Relaxed crystal structures

NiCl2 (R-3m), relaxed in r2SCAN+rVV10:
{"group": "R-3m", "cell": {"a": 3.444, "c": 18.738}, "sites": [["Ni", "3a", 0, 0, 0], ["Cl", "6c", 0, 0, 0.4039]]}

NiBr2 (R-3m), relaxed in r2SCAN+rVV10:
{"group": "R-3m", "cell": {"a": 3.636, "c": 19.945}, "sites": [["Ni", "3a", 0, 0, 0], ["Br", "6c", 0, 0, 0.4046]]}

ZnF2 (R-3m), no spin, relaxed in r2SCAN+rVV10:
{"group": "R-3m", "cell": {"a": 3.151, "c": 11.854}, "sites": [["Zn", "3a", 0, 0, 0], ["F", "6c", 0, 0, 0.2545]]}

NiF2 (R-3m), relaxed in r2SCAN+rVV10:
{"group": "R-3m", "cell": {"a": 3.063, "c": 12.345}, "sites": [["Ni", "3a", 0, 0, 0], ["F", "6c", 0, 0, 0.2557]]}

MnS2 (R-3m), relaxed in r2SCAN+rVV10:
{"group": "R-3m", "cell": {"a": 3.349, "c": 18.612}, "sites": [["Mn", "3a", 0, 0, 0], ["S", "6c", 0, 0, 0.4038]]}

MnS2 (R-3m), relaxed in r2SCAN:
{"group": "R-3m", "cell": {"a": 3.365, "c": 19.621}, "sites": [["Mn", "3a", 0, 0, 0], ["S", "6c", 0, 0, 0.3999]]}
